Relaxed point defects in Hf4ZrN5 (I4/m)

Each is one defect in a periodic cell, named by the atoms that it adds and removes. Nearby atoms may have rearranged, and its site needn't be the most stable one. Unless it was free, the lattice is the bulk crystal's, which may come from another functional.

Cu in place of one Hf atom (CuHf31N40Zr8), relaxed in r2SCAN:
80
Lattice="-7.1798 7.1798 0 7.1798 0 9.0657 14.3596 14.3596 18.1314" pbc="T T T"
Hf -5.024 7.934 2.239
N -1.393 4.314 2.263
N 0.732 4.988 4.522
N -2.194 6.452 4.532
Hf -2.864 8.618 4.534
Hf 1.436 2.861 4.592
N 4.321 1.398 6.802
Zr 3.603 3.59 6.796
Hf 0.736 5.056 6.806
N 2.864 5.798 6.801
N 0.003 7.193 6.795
Hf 2.147 7.959 6.835
Hf -0.69 9.338 6.839
N -1.394 11.495 6.799
N 6.373 2.162 9.058
N 3.607 3.573 9.061
Hf 5.789 4.294 9.062
Hf 2.879 5.692 9.063
N 4.988 6.449 9.064
Zr 0.013 7.219 9.062
N 2.196 7.861 9.057
Hf 4.302 8.637 9.061
N 0.709 12.208 9.057
Cu 1.754 9.994 9.346
Hf 7.91 4.996 11.294
Hf 5.028 6.451 11.313
N 7.179 7.173 11.325
N 4.314 8.584 11.332
Hf 6.432 9.337 11.325
Zr 3.585 10.783 11.333
N 5.782 11.5 11.328
N 2.855 12.96 11.331
Hf 2.145 15.071 11.324
N 8.567 2.863 11.406
Hf 8.613 10.04 13.532
Hf 10.035 5.74 13.6
Zr 7.183 7.19 13.589
N 9.37 7.913 13.607
N 6.45 9.378 13.607
N 3.589 10.77 13.589
N 10.769 10.769 13.606
Hf 5.755 11.503 13.599
N 7.911 12.168 13.604
N 4.986 13.634 13.597
Zr 7.182 14.369 13.606
Hf 4.313 15.801 13.597
N 8.573 10.043 15.782
Hf 12.205 6.452 15.88
N 11.491 8.586 15.863
Zr 10.735 10.772 15.877
Hf 7.914 12.159 15.9
N 10.034 12.959 15.863
N 7.176 14.352 15.867
Hf 9.321 15.07 15.867
Hf 6.43 16.521 15.867
N 5.777 18.68 15.865
Zr 14.346 7.229 18.127
N 13.61 9.399 18.129
N 10.843 10.802 18.121
Hf 12.969 11.517 18.129
Hf 10.01 12.889 18.127
N 12.168 13.639 18.13
N 9.347 15.062 18.128
Hf 11.44 15.791 18.127
Hf 8.608 17.215 18.126
N 7.927 19.377 18.128
N 15.755 10.045 20.367
Hf 15.092 12.233 20.385
Hf 12.207 13.633 20.379
N 14.364 14.373 20.399
N 11.5 15.76 20.391
Hf 13.654 16.514 20.353
Zr 10.783 17.952 20.393
N 10.044 20.154 20.393
Hf 17.214 12.915 22.662
N 16.551 15.092 22.651
N 13.63 16.557 22.65
Hf 12.934 18.682 22.663
Hf 19.387 13.632 24.946
N 15.752 17.225 24.949

Cu in place of one Zr atom (CuHf32N40Zr7), relaxed in r2SCAN:
80
Lattice="-7.1798 7.1798 0 7.1798 0 9.0657 14.3596 14.3596 18.1314" pbc="T T T"
N -1.394 4.311 2.263
Hf -5.037 7.912 2.253
Hf 1.434 2.852 4.538
N 0.729 4.985 4.545
N -2.193 6.451 4.545
Hf -2.845 8.608 4.53
N 4.325 1.392 6.799
Zr 3.591 3.588 6.815
Hf 0.727 5.062 6.838
N 2.857 5.783 6.798
N -0.002 7.17 6.785
Hf 2.117 7.903 6.822
Hf -0.726 9.292 6.821
N -1.396 11.49 6.801
N 6.429 2.222 9.057
Hf 5.734 4.365 9.064
Hf 2.828 5.746 9.063
N 4.962 6.465 9.064
N 2.231 7.912 9.057
Hf 4.369 8.624 9.064
Hf 1.435 10.036 9.062
N 0.709 12.14 9.064
Cu 0.169 7.515 9.278
N 8.575 2.855 11.332
Hf 7.91 5.01 11.331
Hf 5.011 6.446 11.328
N 7.18 7.179 11.303
N 4.314 8.574 11.328
Hf 6.45 9.346 11.331
Zr 3.592 10.77 11.315
N 5.789 11.502 11.331
N 2.867 12.963 11.327
Hf 2.171 15.086 11.333
Zr 7.181 7.177 13.542
Hf 10.03 5.747 13.595
N 9.373 7.906 13.609
N 6.454 9.372 13.608
Hf 8.611 10.028 13.595
N 3.593 10.768 13.598
Hf 5.75 11.51 13.601
N 7.909 12.166 13.582
N 4.988 13.631 13.583
Hf 4.331 15.788 13.601
Zr 7.181 14.358 13.65
Hf 12.187 6.45 15.866
N 11.493 8.576 15.867
N 8.575 10.034 15.865
Zr 10.77 10.768 15.879
Hf 7.906 12.186 15.863
N 10.047 12.96 15.866
N 7.179 14.357 15.884
Hf 9.353 15.084 15.86
Hf 6.453 16.529 15.861
N 5.787 18.68 15.863
N 13.648 9.391 18.128
N 10.773 10.766 18.13
Hf 12.945 11.534 18.129
Hf 9.995 12.912 18.128
N 12.135 13.61 18.126
Zr 7.183 14.352 18.126
N 9.398 15.066 18.129
Hf 11.524 15.764 18.129
Hf 8.624 17.168 18.127
N 10.771 17.942 18.13
N 7.92 19.306 18.126
N 15.756 10.042 20.391
Hf 15.091 12.227 20.356
Hf 12.232 13.624 20.357
N 14.355 14.345 20.416
N 11.506 15.751 20.396
Hf 13.624 16.498 20.385
Zr 10.77 17.949 20.38
N 10.035 20.145 20.396
Hf 17.211 12.925 22.667
N 16.554 15.086 22.651
N 13.633 16.552 22.652
N 10.772 17.947 22.663
Hf 12.929 18.692 22.662
N 15.758 17.222 24.933
Hf 19.427 13.63 24.969

Cu in place of one N atom (CuHf32N39Zr8), relaxed in r2SCAN:
80
Lattice="-7.1798 7.1798 0 7.1798 0 9.0657 14.3596 14.3596 18.1314" pbc="T T T"
N -1.421 4.373 2.266
Hf -4.911 7.953 2.266
Hf 1.414 2.834 4.522
N 3.59 3.59 4.537
N 0.73 4.971 4.534
N -2.208 6.45 4.534
Hf -2.841 8.615 4.541
N 0 7.18 6.744
N 4.32 1.398 6.804
Zr 3.59 3.59 6.799
Hf 0.735 5.019 6.796
N 2.86 5.782 6.804
Hf 2.161 7.915 6.796
Hf -0.735 9.341 6.796
N -1.398 11.5 6.794
Zr 0 7.18 8.944
N 6.435 2.224 9.041
N 2.224 7.925 9.041
N 3.59 3.59 9.062
Hf 5.744 4.339 9.057
Hf 2.834 5.766 9.077
N 4.971 6.45 9.065
Zr 7.18 7.18 9.082
Hf 4.339 8.615 9.057
Hf 1.414 10.014 9.077
N 0.73 12.151 9.065
N 8.592 2.908 11.332
Hf 7.894 5.031 11.332
Hf 5.031 6.465 11.332
N 7.18 7.18 11.332
N 4.373 8.601 11.332
Hf 6.465 9.328 11.332
Zr 3.59 10.77 11.332
N 5.767 11.452 11.332
N 2.807 12.938 11.332
Hf 2.149 15.074 11.332
Hf 10.02 5.744 13.607
Zr 7.18 7.18 13.582
N 9.388 7.909 13.599
N 6.45 9.388 13.599
Hf 8.615 10.02 13.607
N 10.77 10.77 13.602
Hf 5.766 11.526 13.588
N 7.925 12.136 13.623
N 4.956 13.615 13.623
Hf 4.346 15.773 13.588
Zr 7.18 14.36 13.72
Hf 12.198 6.444 15.869
N 11.5 8.578 15.86
N 8.578 10.04 15.87
Zr 10.77 10.77 15.865
Hf 7.915 12.198 15.869
N 10.04 12.962 15.86
N 7.18 14.36 15.92
Hf 9.341 15.095 15.869
Hf 6.444 16.521 15.869
N 5.782 18.679 15.87
N 13.63 9.388 18.131
N 10.77 10.77 18.128
Hf 12.946 11.526 18.142
Hf 10.02 12.924 18.123
N 12.136 13.615 18.107
N 9.388 15.089 18.131
Hf 11.526 15.773 18.142
Hf 8.615 17.2 18.123
N 7.925 19.316 18.107
N 15.781 9.987 20.398
Hf 15.133 12.091 20.398
Hf 12.091 13.587 20.398
Cu 14.36 14.36 20.398
N 11.452 15.772 20.398
Hf 13.587 16.628 20.398
Zr 10.77 17.949 20.398
N 10.088 20.127 20.398
Hf 17.194 12.946 22.653
N 16.583 15.104 22.689
N 13.615 16.583 22.689
Hf 12.924 18.699 22.672
Hf 19.378 13.624 24.927
N 15.757 17.22 24.926

Si in place of one Hf atom (Hf31N40SiZr8), relaxed in r2SCAN:
80
Lattice="-7.1798 7.1798 0 7.1798 0 9.0657 14.3596 14.3596 18.1314" pbc="T T T"
N -1.387 4.314 2.269
Hf -5.016 7.901 2.261
Hf 1.444 2.862 4.549
N 3.597 3.591 4.549
N 0.736 4.983 4.54
N -2.188 6.453 4.532
Hf -2.854 8.616 4.53
N 4.326 1.399 6.8
Zr 3.601 3.597 6.796
Hf 0.736 5.05 6.812
N 2.869 5.787 6.801
N -0.003 7.194 6.798
Hf 2.152 7.94 6.817
Hf -0.7 9.341 6.828
N -1.386 11.493 6.802
N 6.461 2.184 9.071
N 3.598 3.582 9.063
Hf 5.761 4.305 9.068
Hf 2.882 5.688 9.068
N 4.981 6.447 9.067
Zr 0.012 7.19 9.067
N 2.062 8.269 9.071
Hf 4.319 8.607 9.066
N 3.379 10.704 9.083
N 0.843 11.844 9.07
Si 1.62 10.117 9.266
N 8.596 2.868 11.126
Hf 7.907 5.044 11.33
Hf 5.034 6.443 11.315
N 7.177 7.205 11.341
N 4.316 8.573 11.332
Hf 6.434 9.331 11.329
N 5.807 11.501 11.34
N 2.865 12.961 11.338
Hf 2.158 15.073 11.325
Zr 3.62 10.789 11.367
Hf 10.037 5.753 13.613
Zr 7.191 7.172 13.59
N 9.374 7.922 13.598
N 6.464 9.374 13.607
Hf 8.622 10.043 13.565
Hf 5.746 11.501 13.597
N 7.916 12.161 13.593
N 4.994 13.635 13.604
Zr 7.193 14.361 13.608
Hf 4.331 15.798 13.606
Hf 12.211 6.443 15.887
N 11.49 8.576 15.87
N 8.587 10.043 15.859
Zr 10.76 10.776 15.852
Hf 7.919 12.183 15.876
N 10.04 12.956 15.864
N 7.177 14.37 15.86
Hf 9.329 15.069 15.865
Hf 6.432 16.515 15.861
N 5.794 18.677 15.862
Zr 14.345 7.198 18.133
N 13.631 9.37 18.129
Hf 12.945 11.526 18.131
Hf 10.031 12.936 18.131
N 12.176 13.647 18.135
N 9.359 15.103 18.127
Hf 11.469 15.772 18.13
Hf 8.613 17.219 18.13
N 7.898 19.333 18.128
N 15.754 10.04 20.387
Hf 15.091 12.227 20.38
Hf 12.207 13.624 20.388
N 14.356 14.371 20.401
N 11.497 15.757 20.399
Hf 13.624 16.508 20.378
Zr 10.782 17.96 20.397
N 10.053 20.13 20.405
Hf 17.218 12.936 22.655
N 16.558 15.097 22.671
N 13.643 16.557 22.657
N 10.771 17.949 22.66
Hf 12.928 18.68 22.669
Hf 19.385 13.622 24.948
N 15.753 17.219 24.917

Si in place of one Zr atom (Hf32N40SiZr7), relaxed in r2SCAN:
80
Lattice="-7.1798 7.1798 0 7.1798 0 9.0657 14.3596 14.3596 18.1314" pbc="T T T"
Si 0 0 0
N -3.59 3.59 0
N -1.388 4.327 2.27
Hf -5.034 7.915 2.266
Hf 1.433 2.863 4.537
N 3.59 3.59 4.533
N 0.725 4.988 4.522
N -2.192 6.454 4.522
Zr 0 7.18 4.543
Hf -2.863 8.613 4.529
N 4.322 1.393 6.806
Zr 3.59 3.59 6.81
Hf 0.735 5.034 6.799
N 2.858 5.786 6.806
Hf 2.146 7.915 6.799
Hf -0.735 9.326 6.799
N -1.388 11.507 6.796
N 0 7.18 7.081
N 6.54 1.942 9.066
Hf 5.717 4.342 9.066
Hf 2.861 5.725 9.066
N 4.984 6.459 9.066
Zr 7.18 7.18 9.066
N 1.942 7.819 9.066
Hf 4.342 8.642 9.066
Hf 1.455 10.04 9.066
N 3.59 10.77 9.066
N 0.721 12.163 9.066
N 8.573 2.858 11.326
Hf 7.921 5.014 11.336
Hf 5.014 6.438 11.336
N 7.18 7.18 11.347
N 4.327 8.568 11.336
Hf 6.438 9.346 11.336
Zr 3.59 10.77 11.321
N 5.786 11.502 11.326
N 2.853 12.971 11.336
Hf 2.166 15.101 11.336
Hf 10.043 5.747 13.594
N 9.372 7.905 13.588
N 6.454 9.372 13.588
Hf 8.613 10.043 13.594
N 10.77 10.77 13.599
Hf 5.747 11.496 13.603
N 7.905 12.168 13.609
N 4.988 13.634 13.609
Hf 4.317 15.793 13.603
Hf 12.194 6.438 15.861
N 11.507 8.568 15.861
N 8.573 10.037 15.871
Zr 10.77 10.77 15.876
Hf 7.921 12.194 15.861
N 10.032 12.971 15.861
N 7.18 14.36 15.85
Hf 9.346 15.101 15.861
Hf 6.438 16.526 15.861
N 5.786 18.682 15.871
N 13.639 9.376 18.131
Hf 12.905 11.499 18.131
Hf 10.018 12.897 18.131
N 12.418 13.72 18.131
N 9.376 15.081 18.131
Hf 11.499 15.814 18.131
Hf 8.642 17.197 18.131
N 7.819 19.598 18.131
N 14.36 14.36 20.116
N 15.748 10.032 20.401
Hf 15.095 12.214 20.398
Hf 12.214 13.624 20.398
N 11.502 15.753 20.391
Hf 13.624 16.505 20.398
Zr 10.77 17.949 20.387
N 10.037 20.146 20.391
Hf 17.223 12.926 22.668
Zr 14.36 14.36 22.654
N 16.552 15.085 22.675
N 13.634 16.552 22.675
Hf 12.926 18.676 22.66
Hf 19.394 13.624 24.931
N 15.748 17.212 24.927

Si in place of one N atom (Hf32N39SiZr8), relaxed in r2SCAN:
80
Lattice="-7.1798 7.1798 0 7.1798 0 9.0657 14.3596 14.3596 18.1314" pbc="T T T"
N -1.423 4.386 2.266
Hf -4.902 7.972 2.266
Hf 1.426 2.849 4.527
N 3.59 3.59 4.534
N 0.72 4.978 4.527
N -2.202 6.46 4.527
Hf -2.84 8.625 4.543
N 0 7.18 6.737
N 4.321 1.396 6.803
Zr 3.59 3.59 6.799
Hf 0.737 5.016 6.783
N 2.859 5.784 6.803
Hf 2.163 7.916 6.783
Hf -0.737 9.343 6.783
N -1.396 11.501 6.795
Zr 0 7.18 8.933
N 6.436 2.225 9.031
N 2.225 7.923 9.031
N 3.59 3.59 9.064
Hf 5.735 4.34 9.055
Hf 2.849 5.754 9.071
N 4.978 6.46 9.072
Zr 7.18 7.18 9.079
Hf 4.34 8.625 9.055
Hf 1.426 10.029 9.071
N 0.72 12.157 9.072
N 8.579 2.908 11.332
Hf 7.899 5.029 11.332
Hf 5.029 6.461 11.332
N 7.18 7.18 11.332
N 4.386 8.603 11.332
Hf 6.461 9.331 11.332
Zr 3.59 10.77 11.332
N 5.78 11.452 11.332
N 2.794 12.937 11.332
Hf 2.151 15.079 11.332
Hf 10.019 5.735 13.609
Zr 7.18 7.18 13.585
N 9.382 7.899 13.593
N 6.46 9.382 13.593
Hf 8.625 10.019 13.609
N 10.77 10.77 13.6
Hf 5.754 11.51 13.593
N 7.923 12.135 13.634
N 4.955 13.616 13.634
Hf 4.33 15.786 13.593
Zr 7.18 14.36 13.731
Hf 12.196 6.443 15.881
N 11.501 8.576 15.861
N 8.576 10.039 15.869
Zr 10.77 10.77 15.865
Hf 7.916 12.196 15.881
N 10.039 12.964 15.861
N 7.18 14.36 15.927
Hf 9.343 15.096 15.881
Hf 6.443 16.523 15.881
N 5.784 18.681 15.869
N 13.64 9.382 18.137
N 10.77 10.77 18.13
Hf 12.934 11.51 18.137
Hf 10.019 12.915 18.121
N 12.135 13.616 18.096
N 9.382 15.079 18.137
Hf 11.51 15.786 18.137
Hf 8.625 17.199 18.121
N 7.923 19.314 18.096
N 15.782 9.974 20.398
Hf 15.152 12.082 20.398
Hf 12.082 13.567 20.398
Si 14.36 14.36 20.398
N 11.452 15.759 20.398
Hf 13.567 16.638 20.398
Zr 10.77 17.949 20.398
N 10.088 20.14 20.398
Hf 17.209 12.934 22.659
N 16.585 15.103 22.699
N 13.616 16.585 22.699
Hf 12.915 18.7 22.675
Hf 19.376 13.623 24.915
N 15.755 17.218 24.926

Pb in place of one Hf atom (Hf31N40PbZr8), relaxed in r2SCAN:
80
Lattice="-7.1798 7.1798 0 7.1798 0 9.0657 14.3596 14.3596 18.1314" pbc="T T T"
N -1.393 4.315 2.27
Hf -5.009 7.905 2.283
N 3.589 3.589 4.537
N 0.732 4.988 4.542
N -2.192 6.455 4.532
Hf -2.864 8.619 4.533
Hf 1.44 2.862 4.61
N 4.314 1.394 6.803
Zr 3.608 3.587 6.798
Hf 0.74 5.051 6.802
N 2.873 5.781 6.799
N 0.006 7.187 6.798
Hf 2.171 7.905 6.785
Hf -0.736 9.323 6.78
N -1.393 11.494 6.797
N 6.29 2.154 9.067
Hf 5.729 4.321 9.066
Hf 2.894 5.675 9.067
N 4.998 6.449 9.067
N 2.267 7.727 9.067
Hf 4.347 8.616 9.067
Pb 1.465 10.028 9.067
N 0.668 12.32 9.066
Hf 5.03 6.451 11.32
N 7.177 7.185 11.331
N 4.32 8.583 11.339
Hf 6.433 9.337 11.33
N 5.795 11.504 11.33
N 2.862 12.965 11.335
Hf 2.148 15.073 11.332
Hf 7.901 5.035 11.355
Zr 3.6 10.786 11.352
N 8.562 2.865 11.512
Hf 8.62 10.041 13.524
Hf 10.041 5.739 13.596
Zr 7.184 7.187 13.6
N 9.373 7.91 13.598
N 6.452 9.377 13.59
Hf 5.749 11.504 13.595
N 7.911 12.168 13.592
N 4.988 13.635 13.602
Hf 4.316 15.799 13.601
N 8.563 10.045 15.688
Zr 10.78 10.787 15.847
Hf 7.901 12.215 15.844
Hf 12.21 6.45 15.88
N 11.5 8.582 15.86
N 10.041 12.965 15.865
N 7.177 14.365 15.869
Hf 9.328 15.073 15.867
Hf 6.433 16.517 15.869
N 5.795 18.684 15.87
Zr 14.337 7.244 18.133
N 13.63 9.415 18.132
N 10.95 10.838 18.132
Hf 12.991 11.535 18.133
Hf 10.046 12.935 18.133
N 12.17 13.643 18.132
N 9.333 15.073 18.132
Hf 11.439 15.774 18.132
Hf 8.615 17.219 18.132
N 10.784 17.906 18.133
N 7.959 19.362 18.133
Zr 7.182 21.519 18.133
N 15.755 10.045 20.364
Hf 15.1 12.231 20.397
Hf 12.21 13.632 20.389
N 14.366 14.367 20.401
N 11.494 15.753 20.396
Hf 13.624 16.503 20.42
Zr 10.787 17.947 20.401
N 10.053 20.141 20.4
N 17.949 10.769 22.663
Hf 17.221 12.919 22.669
Zr 14.363 14.367 22.665
N 16.553 15.09 22.667
N 13.632 16.557 22.675
Hf 12.928 18.684 22.67
Hf 19.39 13.632 24.941
N 15.755 17.224 24.967

Pb in place of one Zr atom (Hf32N40PbZr7), relaxed in r2SCAN:
80
Lattice="-7.1798 7.1798 0 7.1798 0 9.0657 14.3596 14.3596 18.1314" pbc="T T T"
Pb 0 0 0
N -3.59 3.59 0
N -1.395 4.326 2.264
Hf -5.008 7.932 2.291
Hf 1.437 2.855 4.533
N 3.59 3.59 4.533
N 0.724 4.99 4.53
N -2.19 6.455 4.53
Hf -2.855 8.617 4.533
N 0 7.18 6.655
N 4.323 1.388 6.799
Zr 3.59 3.59 6.811
Hf 0.752 5.008 6.774
N 2.857 5.791 6.799
Hf 2.172 7.932 6.774
Hf -0.752 9.351 6.774
N -1.395 11.506 6.802
N 6.403 2.316 9.066
Hf 5.724 4.38 9.066
Hf 2.893 5.727 9.066
N 4.976 6.491 9.066
Zr 7.18 7.18 9.066
N 2.316 7.957 9.066
Hf 4.38 8.635 9.066
Hf 1.452 10.073 9.066
N 3.59 10.77 9.066
N 0.689 12.156 9.066
N 8.568 2.857 11.332
Hf 7.914 5.009 11.338
Hf 5.009 6.446 11.338
N 7.18 7.18 11.296
N 4.326 8.575 11.33
Hf 6.446 9.351 11.338
Zr 3.59 10.77 11.321
N 5.791 11.503 11.332
N 2.854 12.964 11.33
Hf 2.171 15.093 11.338
Zr 7.18 7.18 13.526
Hf 10.035 5.743 13.598
N 9.37 7.904 13.596
N 6.455 9.37 13.596
Hf 8.617 10.035 13.598
N 10.77 10.77 13.599
Hf 5.743 11.505 13.599
N 7.904 12.169 13.601
N 4.99 13.635 13.601
Hf 4.325 15.797 13.599
Zr 7.18 14.36 13.671
Hf 12.189 6.446 15.859
N 11.506 8.575 15.867
N 8.568 10.036 15.865
Zr 10.77 10.77 15.876
Hf 7.914 12.189 15.859
N 10.033 12.964 15.867
N 7.18 14.36 15.901
Hf 9.351 15.093 15.859
Hf 6.446 16.531 15.859
N 5.791 18.683 15.865
N 13.67 9.383 18.131
Hf 12.907 11.467 18.131
Hf 9.98 12.904 18.131
N 12.043 13.582 18.131
N 9.383 15.049 18.131
Hf 11.467 15.812 18.131
Hf 8.635 17.16 18.131
N 7.957 19.223 18.131
N 15.755 10.033 20.396
Hf 15.112 12.188 20.423
Hf 12.188 13.607 20.423
N 11.503 15.748 20.398
Hf 13.607 16.531 20.423
Zr 10.77 17.949 20.387
N 10.036 20.151 20.398
N 14.36 14.36 20.542
Hf 17.215 12.923 22.664
N 16.55 15.084 22.667
N 13.635 16.55 22.667
Hf 12.923 18.684 22.664
Hf 19.368 13.607 24.906
N 15.755 17.213 24.933

Pb in place of one N atom (Hf32N39PbZr8), relaxed in r2SCAN:
80
Lattice="-7.1798 7.1798 0 7.1798 0 9.0657 14.3596 14.3596 18.1314" pbc="T T T"
N -1.426 4.454 2.266
Hf -4.776 8.088 2.266
Hf 1.411 2.838 4.519
N 3.59 3.59 4.545
N 0.705 4.971 4.524
N -2.209 6.475 4.524
Hf -2.826 8.638 4.549
N 0 7.18 6.672
N 4.323 1.396 6.804
Zr 3.59 3.59 6.799
Hf 0.747 5.008 6.771
N 2.857 5.784 6.804
Hf 2.172 7.926 6.771
Hf -0.747 9.352 6.771
N -1.396 11.503 6.795
Zr 0 7.18 8.783
N 6.427 2.231 9.024
Hf 5.721 4.354 9.05
N 2.231 7.933 9.024
Hf 4.354 8.638 9.05
N 3.59 3.59 9.053
Hf 2.838 5.769 9.079
N 4.971 6.475 9.075
Zr 7.18 7.18 9.081
Hf 1.411 10.018 9.079
N 0.705 12.15 9.075
N 8.541 2.914 11.332
Hf 7.901 5.022 11.332
Hf 5.022 6.458 11.332
N 7.18 7.18 11.332
N 4.454 8.606 11.332
Hf 6.458 9.337 11.332
Zr 3.59 10.77 11.332
N 5.818 11.446 11.332
N 2.726 12.933 11.332
Hf 2.157 15.081 11.332
Hf 10.006 5.721 13.614
Zr 7.18 7.18 13.583
N 9.389 7.885 13.589
N 6.475 9.389 13.589
Hf 8.638 10.006 13.614
N 10.77 10.77 13.611
Hf 5.769 11.521 13.585
N 7.933 12.128 13.64
N 4.949 13.607 13.64
Hf 4.341 15.771 13.585
Zr 7.18 14.36 13.881
Hf 12.188 6.433 15.894
N 11.503 8.576 15.86
N 8.576 10.036 15.87
Zr 10.77 10.77 15.865
Hf 7.926 12.188 15.894
N 10.036 12.964 15.86
Hf 9.352 15.106 15.894
Hf 6.433 16.531 15.894
N 5.784 18.683 15.87
N 7.18 14.36 15.993
N 13.654 9.389 18.141
N 10.77 10.77 18.119
Hf 12.948 11.521 18.145
Hf 10.006 12.901 18.115
N 12.128 13.607 18.09
N 9.389 15.065 18.141
Hf 11.521 15.771 18.145
Hf 8.638 17.185 18.115
N 7.933 19.308 18.09
N 15.786 9.906 20.398
Hf 15.268 11.955 20.398
Hf 11.955 13.451 20.398
Pb 14.36 14.36 20.398
N 11.446 15.721 20.398
Hf 13.451 16.764 20.398
Zr 10.77 17.949 20.398
N 10.094 20.178 20.398
Hf 17.198 12.948 22.65
N 16.591 15.112 22.706
N 13.607 16.591 22.706
Hf 12.901 18.714 22.68
Hf 19.368 13.613 24.902
N 15.756 17.216 24.926

Nb in place of one Hf atom (Hf31N40NbZr8), relaxed in r2SCAN:
80
Lattice="-7.1798 7.1798 0 7.1798 0 9.0657 14.3596 14.3596 18.1314" pbc="T T T"
Hf -5.026 7.949 2.226
N -1.387 4.314 2.263
N 0.734 4.986 4.527
N -2.191 6.456 4.536
Hf -2.863 8.62 4.535
Hf 1.438 2.859 4.566
N 4.328 1.396 6.802
Zr 3.599 3.592 6.795
Hf 0.738 5.038 6.799
N 2.861 5.799 6.801
N 0.005 7.187 6.8
Hf 2.154 7.949 6.842
Hf -0.708 9.338 6.825
N -1.387 11.494 6.805
N 6.4 2.187 9.067
N 3.604 3.593 9.067
Hf 5.768 4.317 9.067
Hf 2.865 5.718 9.067
N 4.994 6.453 9.067
Zr 0.026 7.224 9.067
N 2.23 7.836 9.067
Hf 4.305 8.634 9.067
Nb 1.43 9.984 9.067
N 0.722 12.193 9.067
Hf 7.919 5.006 11.314
Hf 5.028 6.444 11.334
N 7.182 7.173 11.327
N 4.32 8.581 11.332
Hf 6.445 9.334 11.333
Zr 3.572 10.775 11.312
N 5.782 11.498 11.329
N 2.857 12.967 11.334
Hf 2.155 15.086 11.329
N 8.576 2.872 11.393
Hf 10.038 5.739 13.603
Zr 7.186 7.186 13.593
N 9.376 7.909 13.613
N 6.451 9.378 13.61
Hf 8.618 10.039 13.568
N 3.592 10.77 13.584
N 10.772 10.77 13.615
Hf 5.753 11.505 13.601
N 7.913 12.166 13.607
N 4.988 13.635 13.597
Zr 7.186 14.366 13.606
Hf 4.317 15.8 13.599
N 8.576 10.052 15.807
Hf 12.208 6.444 15.865
N 11.5 8.581 15.867
Zr 10.752 10.775 15.887
Hf 7.919 12.185 15.886
N 10.037 12.967 15.866
N 7.182 14.353 15.872
Hf 9.335 15.085 15.87
Hf 6.444 16.514 15.866
N 5.782 18.677 15.87
N 13.621 9.384 18.132
N 10.811 10.787 18.132
Hf 12.948 11.5 18.133
Hf 10.033 12.902 18.133
N 12.18 13.636 18.132
Zr 7.19 14.393 18.133
N 9.381 15.073 18.133
Hf 11.478 15.806 18.132
Hf 8.617 17.211 18.132
N 7.911 19.364 18.132
N 15.757 10.043 20.392
Hf 15.097 12.218 20.4
Hf 12.206 13.626 20.398
N 14.365 14.366 20.4
N 11.508 15.755 20.397
Hf 13.651 16.518 20.374
Zr 10.779 17.951 20.404
N 10.041 20.158 20.398
Hf 17.218 12.919 22.662
N 16.555 15.089 22.652
N 13.631 16.558 22.655
Hf 12.933 18.685 22.664
Hf 19.385 13.626 24.933
N 15.757 17.222 24.938

Nb in place of one Zr atom (Hf32N40NbZr7), relaxed in r2SCAN:
80
Lattice="-7.1798 7.1798 0 7.1798 0 9.0657 14.3596 14.3596 18.1314" pbc="T T T"
Nb -7.177 7.181 0.002
Hf -5.04 7.913 2.244
N -1.39 4.314 2.265
Hf 1.435 2.852 4.538
N 0.731 4.986 4.547
N -2.193 6.453 4.547
Hf -2.847 8.614 4.53
N 4.325 1.393 6.801
Zr 3.593 3.591 6.804
Hf 0.735 5.045 6.824
N 2.861 5.79 6.801
N 0.003 7.182 6.778
Hf 2.14 7.913 6.824
Hf -0.728 9.318 6.824
N -1.39 11.494 6.803
N 6.451 2.213 9.066
N 3.593 3.592 9.067
Hf 5.753 4.349 9.067
Hf 2.834 5.759 9.067
N 4.97 6.45 9.067
N 2.214 7.914 9.066
Hf 4.35 8.612 9.067
Hf 1.426 10.012 9.067
N 0.735 12.149 9.067
N 8.574 2.859 11.333
Hf 7.917 5.021 11.336
Hf 5.022 6.447 11.336
N 7.183 7.181 11.327
N 4.315 8.574 11.331
Hf 6.448 9.342 11.336
Zr 3.593 10.771 11.329
N 5.791 11.504 11.333
N 2.871 12.968 11.331
Hf 2.164 15.096 11.336
Hf 10.033 5.749 13.596
Zr 7.183 7.182 13.575
N 9.379 7.91 13.612
N 6.455 9.377 13.612
Hf 8.615 10.032 13.596
N 3.593 10.772 13.6
Hf 5.751 11.511 13.603
N 7.911 12.165 13.587
N 4.987 13.633 13.587
Zr 7.183 14.361 13.625
Hf 4.333 15.794 13.603
Hf 12.202 6.447 15.863
N 11.495 8.575 15.869
N 8.574 10.039 15.866
Zr 10.773 10.771 15.87
Hf 7.918 12.201 15.863
N 10.051 12.968 15.869
N 7.183 14.361 15.872
Hf 9.344 15.096 15.863
Hf 6.448 16.522 15.863
N 5.791 18.684 15.866
N 13.631 9.394 18.133
N 10.773 10.771 18.132
Hf 12.94 11.531 18.132
Hf 10.016 12.931 18.132
N 12.151 13.629 18.132
Zr 7.183 14.361 18.132
N 9.395 15.093 18.133
Hf 11.532 15.784 18.133
Hf 8.613 17.194 18.132
N 7.916 19.33 18.132
N 15.755 10.049 20.396
Hf 15.094 12.225 20.375
Hf 12.227 13.63 20.375
N 14.363 14.361 20.422
N 11.505 15.753 20.399
Hf 13.631 16.498 20.375
Zr 10.773 17.951 20.395
N 10.04 20.15 20.399
Hf 17.213 12.929 22.669
N 16.559 15.09 22.653
N 13.634 16.557 22.653
N 10.773 17.951 22.665
Hf 12.93 18.691 22.662
N 15.756 17.229 24.934
Hf 19.406 13.63 24.955
